Relaxed structures: MgSn2As2

In MgSn2As2, every As atom was replaced by P, Sb or Bi. Each began in the structure of MgSn2As2, and the atoms and the lattice relaxed within its symmetry.

MgSn2As2 (R-3m), relaxed in PBEsol (our DFT code):
{"group": "R-3m", "cell": {"a": 4.035, "c": 25.109}, "sites": [["As", "6c", 0, 0, 0.3969], ["Mg", "3a", 0, 0, 0], ["Sn", "6c", 0, 0, 0.2111]]}

MgSn2As2 (R-3m), relaxed in OFR2 (VASP):
{"group": "R-3m", "cell": {"a": 4.025, "c": 25.061}, "sites": [["As", "6c", 0, 0, 0.3967], ["Mg", "3a", 0, 0, 0], ["Sn", "6c", 0, 0, 0.2111]]}

MgSn2As2 (R-3m), relaxed in HSE06 (our DFT code):
{"group": "R-3m", "cell": {"a": 4.048, "c": 25.457}, "sites": [["As", "6c", 0, 0, 0.3968], ["Mg", "3a", 0, 0, 0], ["Sn", "6c", 0, 0, 0.2124]]}

MgSn2As2 (R-3m), relaxed in AM05 (SIESTA):
{"group": "R-3m", "cell": {"a": 4.065, "c": 25.354}, "sites": [["As", "6c", 0, 0, 0.3969], ["Mg", "3a", 0, 0, 0], ["Sn", "6c", 0, 0, 0.2111]]}

MgSn2P2 (R-3m), relaxed in PBEsol (our DFT code):
{"group": "R-3m", "cell": {"a": 3.905, "c": 24.792}, "sites": [["Mg", "3a", 0, 0, 0], ["P", "6c", 0, 0, 0.3964], ["Sn", "6c", 0, 0, 0.2135]]}

MgSn2P2 (R-3m), relaxed in OFR2 (VASP):
{"group": "R-3m", "cell": {"a": 3.906, "c": 24.717}, "sites": [["Mg", "3a", 0, 0, 0], ["P", "6c", 0, 0, 0.3962], ["Sn", "6c", 0, 0, 0.2133]]}

MgSn2P2 (R-3m), relaxed in HSE06 (our DFT code):
{"group": "R-3m", "cell": {"a": 3.921, "c": 25.079}, "sites": [["Mg", "3a", 0, 0, 0], ["P", "6c", 0, 0, 0.3963], ["Sn", "6c", 0, 0, 0.2146]]}

MgSn2Sb2 (R-3m), relaxed in PBEsol (our DFT code):
{"group": "R-3m", "cell": {"a": 4.285, "c": 26.103}, "sites": [["Mg", "3a", 0, 0, 0], ["Sb", "6c", 0, 0, 0.3996], ["Sn", "6c", 0, 0, 0.206]]}

MgSn2Sb2 (R-3m), relaxed in OFR2 (VASP):
{"group": "R-3m", "cell": {"a": 4.273, "c": 26.167}, "sites": [["Mg", "3a", 0, 0, 0], ["Sb", "6c", 0, 0, 0.3996], ["Sn", "6c", 0, 0, 0.2061]]}

MgSn2Sb2 (R-3m), relaxed in HSE06 (our DFT code):
{"group": "R-3m", "cell": {"a": 4.298, "c": 26.54}, "sites": [["Mg", "3a", 0, 0, 0], ["Sb", "6c", 0, 0, 0.3996], ["Sn", "6c", 0, 0, 0.2077]]}

MgSn2Bi2 (R-3m), unstable to distortion according to a learned potential, relaxed in PBEsol (our DFT code):
{"group": "R-3m", "cell": {"a": 4.405, "c": 26.144}, "sites": [["Bi", "6c", 0, 0, 0.4], ["Mg", "3a", 0, 0, 0], ["Sn", "6c", 0, 0, 0.203]]}

MgSn2Bi2 (R-3m), unstable to distortion according to a learned potential, relaxed in OFR2 (VASP):
{"group": "R-3m", "cell": {"a": 4.377, "c": 26.335}, "sites": [["Bi", "6c", 0, 0, 0.4], ["Mg", "3a", 0, 0, 0], ["Sn", "6c", 0, 0, 0.2033]]}

MgSn2Bi2 (R-3m), unstable to distortion according to a learned potential, relaxed in HSE06 (our DFT code):
{"group": "R-3m", "cell": {"a": 4.42, "c": 26.497}, "sites": [["Bi", "6c", 0, 0, 0.3997], ["Mg", "3a", 0, 0, 0], ["Sn", "6c", 0, 0, 0.2048]]}

MgSn2Bi2 (R-3m), unstable to distortion according to a learned potential, relaxed in AM05 (SIESTA):
{"group": "R-3m", "cell": {"a": 4.441, "c": 26.221}, "sites": [["Bi", "6c", 0, 0, 0.4001], ["Mg", "3a", 0, 0, 0], ["Sn", "6c", 0, 0, 0.2028]]}

MgSn2Sb2 (R-3m), held on the lattice of MgSn2As2, relaxed in r2SCAN (our DFT code):
{"group": "R-3m", "cell": {"a": 4.059, "c": 25.378}, "sites": [["Mg", "3a", 0, 0, 0], ["Sb", "6c", 0, 0, 0.3983], ["Sn", "6c", 0, 0, 0.2046]]}

MgSn2Sb2 (R-3m), held on the lattice of MgSn2As2, relaxed in PBEsol (our DFT code):
{"group": "R-3m", "cell": {"a": 4.035, "c": 25.109}, "sites": [["Mg", "3a", 0, 0, 0], ["Sb", "6c", 0, 0, 0.398], ["Sn", "6c", 0, 0, 0.2041]]}

MgSn2Sb2 (R-3m), held on the lattice of MgSn2As2, relaxed in OFR2 (VASP):
{"group": "R-3m", "cell": {"a": 4.025, "c": 25.066}, "sites": [["Mg", "3a", 0, 0, 0], ["Sb", "6c", 0, 0, 0.398], ["Sn", "6c", 0, 0, 0.2041]]}

MgSn2Sb2 (R-3m), held on the lattice of MgSn2As2, relaxed in HSE06 (our DFT code):
{"group": "R-3m", "cell": {"a": 4.048, "c": 25.458}, "sites": [["Mg", "3a", 0, 0, 0], ["Sb", "6c", 0, 0, 0.3983], ["Sn", "6c", 0, 0, 0.2052]]}
